Relaxed structures from a DFT study of these cases:
- butyl(dimethylamino)dimethylsilane adsorbed on amorphous Si3N4 with 4.3 NH2 and 4.3 NH per nm²
- the reaction N-H* + SiMe2(nBu)(NMe2) → N-SiMe2(nBu)* + HNMe2 (SiMe2(nBu)(NMe2) = butyl(dimethylamino)dimethylsilane) on amorphous Si3N4 with 4.3 NH2 and 4.3 NH per nm²

They can include metastable forms and reference structures, such as a clean host or a free molecule. Learned potentials proposed many of the starting structures, and made any amorphous part.

A slab (C8H77N93Si63), relaxed in r2SCAN+rVV10 with the first 78 atoms held:
241
Lattice="14.8504 0 0 -0.2059 15.6823 0 0 0 32.5" pbc="T T F"
H 13.02 4.703 6
H 5.492 12.544 6
H 11.577 2.737 6.169
H 2.224 5.796 6.18
H 4.048 10.578 6.169
H 9.546 13.637 6.18
H 4.895 0.087 6.398
H 6.408 2.757 6.418
H 12.217 7.928 6.398
H 13.73 10.598 6.418
H 0.223 4.558 6.589
H 7.545 12.399 6.589
H 4.157 3.87 6.727
H 11.479 11.711 6.727
H 0.017 7.137 6.786
H 7.34 14.978 6.786
Si 12.192 3.86 6.898
Si 4.664 11.701 6.898
H 9.923 7.277 7.009
H 2.395 15.118 7.009
H 13.265 0.943 7.178
H 5.736 8.784 7.178
N 12.342 7.451 7.282
N 4.814 15.292 7.282
H 1.965 1.413 7.474
N 8.97 2.868 7.483
N 0.587 4.529 7.536
Si 2.178 5.07 7.478
H 9.287 9.254 7.474
N 1.441 10.709 7.483
N 7.909 12.37 7.536
Si 9.501 12.911 7.478
N 3.631 4.099 7.553
H 8.647 6.42 7.608
H 5.314 6.986 7.606
N 10.953 11.94 7.553
H 1.118 14.262 7.608
H 12.636 14.827 7.606
Si 7.124 2.7 7.714
N 10.98 4.927 7.706
Si 14.446 10.541 7.714
N 3.452 12.768 7.706
N 5.484 6.014 7.828
N 12.807 13.855 7.828
Si 10.975 6.671 7.867
Si 13.918 7.426 7.882
Si 3.447 14.512 7.867
Si 6.389 15.267 7.882
N 8.33 5.551 8.019
N 0.802 13.392 8.019
N 13.073 3.293 8.276
N 5.545 11.134 8.276
N 2.119 1.667 8.433
Si 9.514 4.366 8.401
N 9.441 9.508 8.433
Si 1.986 12.207 8.401
N 6.909 1.189 8.522
Si 13.011 1.568 8.501
N 14.232 9.03 8.522
Si 5.483 9.41 8.501
Si 4.238 5.205 8.708
Si 11.56 13.046 8.708
Si 14.318 4.451 8.774
Si 6.811 5.541 8.783
N 2.79 6.118 8.84
Si 6.79 12.292 8.774
Si 14.133 13.382 8.783
N 10.112 13.959 8.84
Si 9.845 1.893 8.914
N 6.641 3.792 8.904
Si 2.317 9.734 8.914
N 13.964 11.633 8.904
N 11.346 1.037 8.985
N 3.818 8.878 8.985
N 14.023 6.166 9.137
N 6.495 14.007 9.137
N 10.729 7.092 9.543
N 3.201 14.934 9.543
Si 3.134 1.024 9.636
N 14.385 1.168 9.559
Si 0.958 2.193 9.612
Si 10.46 8.866 9.628
N 6.857 9.01 9.564
Si 8.283 10.033 9.616
N 9.861 3.39 9.788
Si 2.902 7.547 9.838
N 2.339 11.229 9.786
Si 10.223 15.386 9.838
N 9.027 0.71 9.891
N 1.498 8.548 9.888
N 4.602 1.706 10.046
Si 5.548 3.098 10.036
N 0.449 3.79 9.994
N 11.944 9.523 10
Si 12.865 10.935 10.039
N 7.772 11.632 9.995
Si 7.379 1.082 10.217
Si 14.704 8.925 10.217
N 4.677 4.531 10.343
N 6.415 6.387 10.314
N 12 12.375 10.343
N 13.741 14.227 10.315
N 2.135 1.858 10.809
Si 13.795 6.343 10.823
N 9.467 9.702 10.809
Si 6.274 14.181 10.82
Si 14.511 0.032 10.896
Si 6.981 7.872 10.9
N 6.772 2.474 11.097
Si 11.016 6.256 11.1
N 14.113 10.325 11.092
Si 3.498 14.104 11.102
N 6.354 0.104 11.237
N 12.504 5.323 11.267
N 13.678 7.953 11.255
N 4.983 13.17 11.283
Si 10.176 3.415 11.455
Si 5.721 5.365 11.506
N 3.515 7.374 11.46
Si 2.658 11.26 11.451
Si 13.044 13.208 11.51
N 10.837 15.208 11.459
Si 4.952 1.025 11.642
Si 0.705 4.342 11.616
N 0.392 5.975 11.592
N 8.42 7.3 11.617
Si 12.244 8.85 11.616
Si 8.028 12.179 11.618
N 7.72 13.816 11.592
N 0.895 15.153 11.618
N 2.418 12.941 11.733
N 11.707 2.66 11.835
N 9.947 5.092 11.758
N 4.184 10.504 11.843
N 11.07 7.667 12.142
Si 2.69 2.659 12.249
N 2.313 4.325 12.228
N 9.631 12.165 12.24
N 3.561 15.512 12.158
N 13.689 0.745 12.266
Si 11.936 0.945 12.275
N 6.16 8.587 12.272
Si 4.409 8.788 12.284
Si 10.011 10.497 12.264
Si 12.735 3.982 12.396
N 7.153 4.73 12.365
Si 8.505 5.769 12.426
Si 5.204 11.822 12.403
N 14.486 12.595 12.373
Si 0.993 13.621 12.418
N 9.082 2.656 12.525
Si 3.108 5.925 12.538
H 0.527 6.463 12.47
N 1.555 10.486 12.505
Si -0.08 10.911 12.538
Si 10.427 13.758 12.541
H 7.853 14.315 12.464
Si 7.431 3.037 12.56
N 14.402 3.464 12.576
N 11.661 10.172 12.586
N 6.873 11.305 12.576
N 4.349 2.335 12.664
Si 2.144 0.107 12.838
Si 9.458 7.949 12.841
N 4.758 5.675 12.891
N 12.078 13.501 12.896
Si 14.694 1.884 13.219
H 9.494 1.994 13.173
Si 7.165 9.724 13.228
N 1.626 1.698 13.317
N 8.94 9.536 13.318
H 1.974 9.947 13.254
H 12.122 10.434 13.451
H 4.419 2.169 13.665
H 5.068 5.133 13.685
H 12.409 13.021 13.721
N 2.146 6.461 13.846
N 11.318 0.916 13.903
N 8.987 6.631 13.877
N 3.808 8.76 13.918
N 4.663 12.372 13.95
N 9.478 14.293 13.858
N 1.487 14.465 13.877
N 6.914 2.276 14.012
N 12.315 4.585 13.953
N 14.073 10.349 14.03
H 4.442 13.354 14.032
H 11.406 5.016 14.053
H 2.189 7.404 14.201
H 14.178 9.362 14.237
H 9.45 15.246 14.18
H 11.551 0.068 14.409
H 11.731 1.685 14.422
H 1.601 5.814 14.39
H 4.096 7.939 14.442
H 4.156 9.57 14.422
H 8.897 13.648 14.366
H 6.076 2.488 14.533
H 2.11 14.035 14.548
H 9.532 6.254 14.637
H 7.663 2.076 14.658
H 12.532 3.998 14.746
N 14.035 1.837 14.82
N 6.52 9.699 14.835
H 14.373 10.877 14.839
H 5.167 12.036 14.758
H 4.433 0.103 15.059
H 13.947 0.901 15.198
H 6.372 6.682 15.227
H 6.324 8.772 15.192
H 2.413 3.536 15.413
H 2.945 0.956 15.499
H 14.577 2.389 15.474
H 5.823 4.352 15.528
H 7.135 10.158 15.496
H 4.379 5.348 15.671
C 3.905 0.604 15.882
H 6.494 0.654 16.133
C 5.317 5.083 16.173
C 6.203 6.326 16.25
N 4.704 1.72 16.376
H 8.06 5.235 16.408
C 2.285 3.38 16.487
H 1.543 2.589 16.616
H 3.504 15.527 16.657
H 8.202 6.944 16.814
H 5.671 7.116 16.796
C 5.976 1.238 16.9
H 1.876 4.296 16.923
C 7.555 6.07 16.902
H 6.619 2.075 17.18
Si 3.879 2.924 17.348
C 4.992 4.421 17.513
H 5.853 0.589 17.782
H 5.91 4.14 18.04
H 7.457 5.827 17.961
H 4.486 5.139 18.172
H 2.877 1.351 19
C 3.484 2.259 19.056
H 4.391 2.018 19.616
H 2.924 2.992 19.643

A slab (C8H77N93Si63), relaxed in r2SCAN+rVV10 with the first 78 atoms held:
241
Lattice="14.8504 0 0 -0.2059 15.6823 0 0 0 32.5" pbc="T T F"
H 13.02 4.703 6
H 5.492 12.544 6
H 11.577 2.737 6.169
H 2.224 5.796 6.18
H 4.048 10.578 6.169
H 9.546 13.637 6.18
H 4.895 0.087 6.398
H 6.408 2.757 6.418
H 12.217 7.928 6.398
H 13.73 10.598 6.418
H 0.223 4.558 6.589
H 7.545 12.399 6.589
H 4.157 3.87 6.727
H 11.479 11.711 6.727
H 0.017 7.137 6.786
H 7.34 14.978 6.786
Si 12.192 3.86 6.898
Si 4.664 11.701 6.898
H 9.923 7.277 7.009
H 2.395 15.118 7.009
H 13.265 0.943 7.178
H 5.736 8.784 7.178
N 12.342 7.451 7.282
N 4.814 15.292 7.282
H 1.965 1.413 7.474
N 8.97 2.868 7.483
N 0.587 4.529 7.536
Si 2.178 5.07 7.478
H 9.287 9.254 7.474
N 1.441 10.709 7.483
N 7.909 12.37 7.536
Si 9.501 12.911 7.478
N 3.631 4.099 7.553
H 8.647 6.42 7.608
H 5.314 6.986 7.606
N 10.953 11.94 7.553
H 1.118 14.262 7.608
H 12.636 14.827 7.606
Si 7.124 2.7 7.714
N 10.98 4.927 7.706
Si 14.446 10.541 7.714
N 3.452 12.768 7.706
N 5.484 6.014 7.828
N 12.807 13.855 7.828
Si 10.975 6.671 7.867
Si 13.918 7.426 7.882
Si 3.447 14.512 7.867
Si 6.389 15.267 7.882
N 8.33 5.551 8.019
N 0.802 13.392 8.019
N 13.073 3.293 8.276
N 5.545 11.134 8.276
N 2.119 1.667 8.433
Si 9.514 4.366 8.401
N 9.441 9.508 8.433
Si 1.986 12.207 8.401
N 6.909 1.189 8.522
Si 13.011 1.568 8.501
N 14.232 9.03 8.522
Si 5.483 9.41 8.501
Si 4.238 5.205 8.708
Si 11.56 13.046 8.708
Si 14.318 4.451 8.774
Si 6.811 5.541 8.783
N 2.79 6.118 8.84
Si 6.79 12.292 8.774
Si 14.133 13.382 8.783
N 10.112 13.959 8.84
Si 9.845 1.893 8.914
N 6.641 3.792 8.904
Si 2.317 9.734 8.914
N 13.964 11.633 8.904
N 11.346 1.037 8.985
N 3.818 8.878 8.985
N 14.023 6.166 9.137
N 6.495 14.007 9.137
N 10.729 7.092 9.543
N 3.201 14.934 9.543
Si 3.139 1.027 9.628
N 14.391 1.169 9.554
Si 0.963 2.196 9.615
Si 10.461 8.867 9.628
N 6.86 9.009 9.559
Si 8.285 10.034 9.615
N 9.859 3.391 9.788
Si 2.903 7.547 9.836
N 2.331 11.232 9.789
Si 10.222 15.385 9.836
N 9.028 0.71 9.892
N 1.5 8.551 9.892
N 4.624 1.683 9.998
Si 5.542 3.096 10.039
N 0.446 3.791 10
N 11.945 9.524 9.997
Si 12.864 10.936 10.038
N 7.771 11.632 9.995
Si 7.382 1.086 10.216
Si 14.703 8.924 10.217
N 4.677 4.535 10.343
N 6.421 6.385 10.316
N 12 12.376 10.343
N 13.74 14.229 10.31
N 2.15 1.868 10.807
Si 13.801 6.341 10.828
N 9.47 9.706 10.808
Si 6.271 14.186 10.822
Si 14.513 0.032 10.888
Si 6.988 7.873 10.896
N 6.787 2.484 11.096
Si 11.023 6.259 11.102
N 14.108 10.323 11.097
Si 3.495 14.103 11.1
N 6.359 0.113 11.255
N 12.508 5.324 11.278
N 13.679 7.952 11.252
N 4.981 13.169 11.268
Si 10.182 3.417 11.449
Si 5.72 5.37 11.511
N 3.525 7.375 11.452
Si 2.655 11.262 11.451
Si 13.043 13.214 11.507
N 10.836 15.205 11.455
Si 4.928 1.015 11.614
Si 0.701 4.336 11.629
N 0.387 5.969 11.605
N 8.427 7.309 11.618
Si 12.251 8.854 11.615
Si 8.028 12.181 11.617
N 7.717 13.817 11.59
N 0.899 15.157 11.609
N 11.707 2.658 11.825
N 9.953 5.094 11.761
N 4.183 10.509 11.828
N 2.426 12.939 11.759
N 11.076 7.672 12.142
N 3.548 15.515 12.141
N 13.681 0.74 12.249
N 2.308 4.332 12.245
N 9.631 12.169 12.237
Si 11.933 0.942 12.263
Si 2.692 2.668 12.26
N 6.165 8.59 12.263
Si 4.416 8.794 12.265
Si 10.014 10.502 12.261
Si 12.736 3.973 12.396
N 7.163 4.754 12.377
Si 8.519 5.783 12.427
Si 5.213 11.828 12.395
N 14.489 12.602 12.362
Si 0.99 13.632 12.42
N 9.083 2.656 12.519
Si 7.445 3.07 12.541
Si 3.1 5.932 12.535
H 0.542 6.438 12.495
N 1.554 10.503 12.522
Si -0.086 10.92 12.539
Si 10.426 13.76 12.54
H 7.848 14.303 12.47
N 4.34 2.337 12.585
N 14.395 3.45 12.585
N 11.66 10.174 12.586
N 6.874 11.306 12.577
Si 2.143 0.122 12.837
Si 9.467 7.958 12.841
N 4.751 5.659 12.898
N 12.077 13.502 12.897
Si 14.692 1.863 13.22
H 9.495 2.051 13.221
Si 7.169 9.725 13.223
H 1.963 9.902 13.228
N 1.62 1.706 13.316
N 8.943 9.543 13.316
H 4.802 2.608 13.446
H 12.134 10.469 13.433
H 5.08 5.165 13.716
H 12.409 13.014 13.717
N 2.116 6.546 13.79
N 11.315 0.92 13.892
N 8.998 6.64 13.881
N 3.828 8.79 13.906
N 9.469 14.301 13.85
N 1.463 14.49 13.874
N 6.742 2.505 14.031
N 12.301 4.538 13.969
N 14.047 10.39 14.029
N 4.794 12.427 13.954
H 11.373 4.927 14.073
H 2.264 7.511 14.058
H 3.887 12.856 14.063
H 6.813 1.511 14.22
H 14.093 9.4 14.243
H 9.459 15.252 14.18
H 11.538 0.074 14.405
H 11.717 1.692 14.415
H 4.103 7.962 14.425
H 4.235 9.582 14.395
H 8.905 13.655 14.376
H 1.902 5.969 14.6
H 9.567 6.263 14.625
H 2.012 14.111 14.63
H 12.519 3.914 14.736
H 5.027 11.849 14.749
N 14.043 1.703 14.818
H 7.069 3.007 14.847
H 14.631 7.34 14.824
N 6.525 9.665 14.833
H 14.384 10.899 14.837
H 13.795 0.743 15.025
H 6.4 8.719 15.173
H 2.027 11.815 15.185
H 14.722 4.6 15.426
H 14.673 2.018 15.543
H 1.319 3.596 15.493
H 7.125 10.146 15.494
H 1.324 9.462 15.626
H 13.412 6.5 15.761
C 14.198 7.256 15.824
C 0.667 4.25 16.087
H 13.716 8.203 16.085
C 2.171 11.943 16.262
H 2.918 12.725 16.414
H 3.546 10.294 16.46
N 1.435 5.363 16.611
H 2.853 7.828 16.619
H 3.247 4.304 16.733
C 1.552 9.533 16.696
H 1.228 12.301 16.686
H 0.213 3.637 16.886
C 2.596 10.625 16.895
Si 0.644 6.836 17.1
C 1.986 8.157 17.204
H 0.619 9.846 17.185
C 2.589 4.911 17.367
H 3.167 5.761 17.733
H 2.782 10.76 17.966
H 2.311 4.292 18.234
H 2.333 8.241 18.241
H 13.849 5.953 18.752
C 14.663 6.682 18.774
H 14.237 7.638 19.091
H 0.521 6.369 19.545

A slab (H56N92Si62), relaxed in r2SCAN+rVV10 with the first 78 atoms held:
210
Lattice="14.8504 0 0 -0.2059 15.6823 0 0 0 32.5" pbc="T T F"
H 13.02 4.703 6
H 5.492 12.544 6
H 11.577 2.737 6.169
H 2.224 5.796 6.18
H 4.048 10.578 6.169
H 9.546 13.637 6.18
H 4.895 0.087 6.398
H 6.408 2.757 6.418
H 12.217 7.928 6.398
H 13.73 10.598 6.418
H 0.223 4.558 6.589
H 7.545 12.399 6.589
H 4.157 3.87 6.727
H 11.479 11.711 6.727
H 0.017 7.137 6.786
H 7.34 14.978 6.786
Si 12.192 3.86 6.898
Si 4.664 11.701 6.898
H 9.923 7.277 7.009
H 2.395 15.118 7.009
H 13.265 0.943 7.178
H 5.736 8.784 7.178
N 12.342 7.451 7.282
N 4.814 15.292 7.282
H 1.965 1.413 7.474
N 8.97 2.868 7.483
N 0.587 4.529 7.536
Si 2.178 5.07 7.478
H 9.287 9.254 7.474
N 1.441 10.709 7.483
N 7.909 12.37 7.536
Si 9.501 12.911 7.478
N 3.631 4.099 7.553
H 8.647 6.42 7.608
H 5.314 6.986 7.606
N 10.953 11.94 7.553
H 1.118 14.262 7.608
H 12.636 14.827 7.606
Si 7.124 2.7 7.714
N 10.98 4.927 7.706
Si 14.446 10.541 7.714
N 3.452 12.768 7.706
N 5.484 6.014 7.828
N 12.807 13.855 7.828
Si 10.975 6.671 7.867
Si 13.918 7.426 7.882
Si 3.447 14.512 7.867
Si 6.389 15.267 7.882
N 8.33 5.551 8.019
N 0.802 13.392 8.019
N 13.073 3.293 8.276
N 5.545 11.134 8.276
N 2.119 1.667 8.433
Si 9.514 4.366 8.401
N 9.441 9.508 8.433
Si 1.986 12.207 8.401
N 6.909 1.189 8.522
Si 13.011 1.568 8.501
N 14.232 9.03 8.522
Si 5.483 9.41 8.501
Si 4.238 5.205 8.708
Si 11.56 13.046 8.708
Si 14.318 4.451 8.774
Si 6.811 5.541 8.783
N 2.79 6.118 8.84
Si 6.79 12.292 8.774
Si 14.133 13.382 8.783
N 10.112 13.959 8.84
Si 9.845 1.893 8.914
N 6.641 3.792 8.904
Si 2.317 9.734 8.914
N 13.964 11.633 8.904
N 11.346 1.037 8.985
N 3.818 8.878 8.985
N 14.023 6.166 9.137
N 6.495 14.007 9.137
N 10.729 7.092 9.543
N 3.201 14.934 9.543
Si 3.136 1.025 9.63
N 14.39 1.166 9.555
Si 0.961 2.192 9.614
Si 10.462 8.869 9.628
N 6.861 9.011 9.56
Si 8.286 10.038 9.617
N 9.849 3.393 9.785
Si 2.903 7.545 9.837
N 2.335 11.23 9.786
Si 10.226 15.387 9.839
N 9.029 0.712 9.896
N 1.5 8.548 9.89
N 4.62 1.685 9.999
Si 5.541 3.096 10.039
N 0.448 3.789 9.995
N 11.947 9.524 9.999
Si 12.866 10.938 10.04
N 7.773 11.635 9.997
Si 7.381 1.085 10.216
Si 14.706 8.925 10.216
N 4.677 4.536 10.344
N 6.421 6.387 10.317
N 12.002 12.377 10.345
N 13.746 14.229 10.316
N 2.143 1.864 10.81
Si 13.804 6.342 10.824
N 9.474 9.711 10.808
Si 6.273 14.185 10.825
Si 14.519 0.036 10.9
Si 6.988 7.875 10.895
N 6.788 2.484 11.094
Si 11.026 6.258 11.104
N 14.113 10.323 11.094
Si 3.495 14.097 11.099
N 6.356 0.113 11.251
N 12.516 5.325 11.288
N 13.682 7.951 11.256
N 4.982 13.164 11.267
Si 10.17 3.415 11.441
Si 2.659 11.253 11.448
Si 5.719 5.371 11.51
N 3.519 7.367 11.457
Si 13.049 13.211 11.511
N 10.846 15.216 11.457
Si 4.924 1.011 11.614
Si 0.701 4.337 11.619
N 0.4 5.974 11.588
N 8.43 7.31 11.615
Si 12.253 8.857 11.615
Si 8.03 12.188 11.622
N 7.717 13.821 11.597
N 0.9 15.146 11.622
N 11.692 2.65 11.791
N 9.954 5.092 11.76
N 4.185 10.501 11.834
N 2.428 12.93 11.756
N 11.081 7.67 12.146
N 3.549 15.509 12.141
N 2.303 4.324 12.246
N 9.634 12.179 12.243
N 13.699 0.766 12.258
Si 11.956 0.946 12.27
Si 2.687 2.656 12.266
N 6.166 8.586 12.266
Si 4.415 8.787 12.274
Si 10.017 10.511 12.262
Si 12.726 3.935 12.368
N 7.163 4.755 12.378
Si 8.519 5.786 12.425
Si 5.213 11.825 12.397
N 14.489 12.59 12.376
Si 0.995 13.619 12.428
N 9.081 2.672 12.532
Si 7.437 3.071 12.543
Si 3.102 5.919 12.536
H 0.561 6.464 12.463
N 1.558 10.479 12.507
Si -0.077 10.908 12.54
Si 10.435 13.775 12.546
H 7.865 14.307 12.478
N 4.338 2.335 12.584
N 14.389 3.466 12.577
N 11.665 10.179 12.584
N 6.875 11.305 12.578
Si 2.147 0.106 12.846
Si 9.468 7.962 12.838
N 4.752 5.659 12.901
N 12.085 13.508 12.896
H 9.453 1.989 13.18
Si 7.171 9.726 13.223
H 1.974 9.912 13.236
N 1.627 1.69 13.328
Si 14.707 1.882 13.264
N 8.947 9.546 13.315
H 4.789 2.585 13.457
H 12.123 10.432 13.452
H 5.079 5.154 13.713
H 12.433 13.076 13.739
N 2.116 6.488 13.819
N 9.462 14.366 13.824
N 11.395 0.975 13.92
N 9 6.642 13.878
N 3.821 8.755 13.913
N 1.484 14.467 13.878
N 6.738 2.491 14.028
N 12.198 4.256 14
N 14.084 10.347 14.035
N 4.786 12.418 13.955
H 11.263 4.644 14.062
H 3.876 12.841 14.067
H 6.815 1.495 14.201
H 2.236 7.416 14.196
H 9.694 15.268 14.22
H 11.51 1.912 14.298
H 14.261 9.381 14.283
H 4.114 7.922 14.414
H 4.22 9.542 14.418
H 11.898 0.337 14.527
H 12.824 4.851 14.529
H 1.712 5.821 14.457
H 9.06 13.712 14.476
H 9.574 6.263 14.617
H 2.037 14.092 14.634
H 7.077 2.978 14.848
N 6.527 9.662 14.831
H 14.313 10.928 14.832
H 5.037 11.85 14.751
N 14.222 1.75 14.906
H 13.443 2.314 15.214
H 6.412 8.715 15.174
H 7.119 10.151 15.492
H 0.141 1.829 15.554

A slab (C6H70N92Si63), relaxed in r2SCAN+rVV10 with the first 78 atoms held:
231
Lattice="14.8504 0 0 -0.2059 15.6823 0 0 0 32.5" pbc="T T F"
H 13.02 4.703 6
H 5.492 12.544 6
H 11.577 2.737 6.169
H 2.224 5.796 6.18
H 4.048 10.578 6.169
H 9.546 13.637 6.18
H 4.895 0.087 6.398
H 6.408 2.757 6.418
H 12.217 7.928 6.398
H 13.73 10.598 6.418
H 0.223 4.558 6.589
H 7.545 12.399 6.589
H 4.157 3.87 6.727
H 11.479 11.711 6.727
H 0.017 7.137 6.786
H 7.34 14.978 6.786
Si 12.192 3.86 6.898
Si 4.664 11.701 6.898
H 9.923 7.277 7.009
H 2.395 15.118 7.009
H 13.265 0.943 7.178
H 5.736 8.784 7.178
N 12.342 7.451 7.282
N 4.814 15.292 7.282
H 1.965 1.413 7.474
N 8.97 2.868 7.483
N 0.587 4.529 7.536
Si 2.178 5.07 7.478
H 9.287 9.254 7.474
N 1.441 10.709 7.483
N 7.909 12.37 7.536
Si 9.501 12.911 7.478
N 3.631 4.099 7.553
H 8.647 6.42 7.608
H 5.314 6.986 7.606
N 10.953 11.94 7.553
H 1.118 14.262 7.608
H 12.636 14.827 7.606
Si 7.124 2.7 7.714
N 10.98 4.927 7.706
Si 14.446 10.541 7.714
N 3.452 12.768 7.706
N 5.484 6.014 7.828
N 12.807 13.855 7.828
Si 10.975 6.671 7.867
Si 13.918 7.426 7.882
Si 3.447 14.512 7.867
Si 6.389 15.267 7.882
N 8.33 5.551 8.019
N 0.802 13.392 8.019
N 13.073 3.293 8.276
N 5.545 11.134 8.276
N 2.119 1.667 8.433
Si 9.514 4.366 8.401
N 9.441 9.508 8.433
Si 1.986 12.207 8.401
N 6.909 1.189 8.522
Si 13.011 1.568 8.501
N 14.232 9.03 8.522
Si 5.483 9.41 8.501
Si 4.238 5.205 8.708
Si 11.56 13.046 8.708
Si 14.318 4.451 8.774
Si 6.811 5.541 8.783
N 2.79 6.118 8.84
Si 6.79 12.292 8.774
Si 14.133 13.382 8.783
N 10.112 13.959 8.84
Si 9.845 1.893 8.914
N 6.641 3.792 8.904
Si 2.317 9.734 8.914
N 13.964 11.633 8.904
N 11.346 1.037 8.985
N 3.818 8.878 8.985
N 14.023 6.166 9.137
N 6.495 14.007 9.137
N 10.729 7.092 9.543
N 3.201 14.934 9.543
Si 3.135 1.025 9.63
N 14.389 1.16 9.556
Si 0.959 2.188 9.616
Si 10.46 8.868 9.627
N 6.861 9.011 9.56
Si 8.285 10.039 9.616
N 9.849 3.393 9.784
Si 2.904 7.545 9.837
N 2.34 11.231 9.784
Si 10.226 15.388 9.84
N 9.028 0.712 9.896
N 1.501 8.547 9.888
N 4.618 1.686 10.001
Si 5.541 3.096 10.04
N 0.445 3.786 9.997
N 11.946 9.523 9.997
Si 12.866 10.936 10.036
N 7.772 11.636 9.998
Si 7.38 1.085 10.216
Si 14.707 8.925 10.213
N 4.678 4.537 10.344
N 6.424 6.387 10.317
N 12.002 12.374 10.346
N 13.753 14.218 10.323
N 2.14 1.859 10.812
Si 13.805 6.342 10.825
N 9.473 9.711 10.808
Si 6.272 14.186 10.826
Si 14.519 0.03 10.904
Si 6.99 7.875 10.896
N 6.789 2.485 11.094
Si 11.026 6.259 11.105
N 14.116 10.323 11.08
Si 3.493 14.098 11.1
N 6.354 0.114 11.251
N 12.516 5.327 11.291
N 13.683 7.952 11.257
N 4.981 13.166 11.269
Si 10.171 3.415 11.441
Si 2.666 11.255 11.445
Si 5.721 5.371 11.511
N 3.522 7.366 11.456
Si 13.055 13.198 11.517
N 10.847 15.218 11.457
Si 4.921 1.01 11.616
Si 0.7 4.336 11.621
N 0.401 5.974 11.588
N 8.432 7.311 11.615
Si 12.253 8.859 11.61
Si 8.029 12.19 11.623
N 7.715 13.823 11.6
N 0.896 15.137 11.633
N 11.693 2.651 11.79
N 9.955 5.093 11.76
N 4.192 10.5 11.828
N 2.426 12.93 11.755
N 11.082 7.674 12.146
N 3.546 15.509 12.142
N 2.303 4.321 12.247
N 9.634 12.181 12.242
N 13.699 0.767 12.259
Si 11.956 0.947 12.27
Si 2.684 2.653 12.269
N 6.169 8.587 12.267
Si 4.418 8.788 12.272
Si 10.014 10.514 12.259
Si 12.723 3.937 12.373
N 7.165 4.756 12.378
Si 8.52 5.787 12.426
Si 5.212 11.825 12.399
N 14.489 12.571 12.398
Si 0.993 13.608 12.438
N 9.083 2.674 12.534
Si 7.437 3.072 12.544
Si 3.104 5.918 12.536
H 0.567 6.465 12.461
N 1.568 10.483 12.498
Si -0.074 10.883 12.537
Si 10.439 13.776 12.545
H 7.865 14.308 12.481
N 4.336 2.334 12.585
N 14.387 3.47 12.584
N 11.665 10.186 12.578
N 6.875 11.308 12.581
Si 9.469 7.963 12.839
Si 2.144 0.101 12.853
N 4.754 5.657 12.901
N 12.087 13.504 12.895
H 9.453 1.985 13.176
Si 7.171 9.728 13.224
H 1.973 9.894 13.216
N 1.624 1.687 13.33
Si 14.705 1.882 13.267
N 8.948 9.548 13.316
H 12.108 10.445 13.45
H 4.788 2.588 13.457
H 5.081 5.157 13.715
H 12.435 13.094 13.749
N 2.121 6.492 13.815
N 9.471 14.365 13.827
N 11.398 0.975 13.92
N 9.002 6.644 13.879
N 3.823 8.756 13.91
H 14.067 9.158 13.856
N 1.484 14.461 13.887
N 6.738 2.491 14.027
N 12.177 4.254 13.999
H 11.231 4.617 14.049
N 14.134 10.166 13.974
N 4.773 12.414 13.955
H 3.866 12.846 14.058
H 6.809 1.493 14.197
H 2.216 7.43 14.175
H 9.702 15.267 14.223
H 11.51 1.912 14.3
H 4.104 7.921 14.413
H 4.221 9.541 14.417
H 11.902 0.338 14.528
H 12.779 4.863 14.539
H 1.698 5.838 14.453
H 9.081 13.708 14.484
H 9.576 6.265 14.617
H 2.031 14.093 14.65
H 7.08 2.974 14.849
N 6.525 9.666 14.831
H 5.006 11.84 14.753
N 14.22 1.757 14.91
H 14.486 7.589 15.132
H 13.444 2.33 15.21
H 6.412 8.721 15.179
H 1.748 11.713 15.364
H 14.705 5.05 15.468
H 7.108 10.166 15.493
H 13.824 12.957 15.506
H 0.14 1.851 15.555
Si 14.422 10.566 15.643
H 2.003 10.02 15.757
H 12.386 11.981 15.879
C 1.383 10.891 15.986
C 13.455 12.102 16.082
C 14.54 7.756 16.217
H 0.76 7.838 16.447
H 12.75 8.953 16.424
C 14.73 5.243 16.545
H 12.918 6.416 16.646
C 13.829 9.06 16.598
H 0.93 5.311 16.841
C 13.978 6.518 16.909
H 14.305 4.367 17.039
H 1.549 11.165 17.032
H 13.565 12.355 17.139
H 13.943 9.238 17.674
H 14.007 6.667 17.993
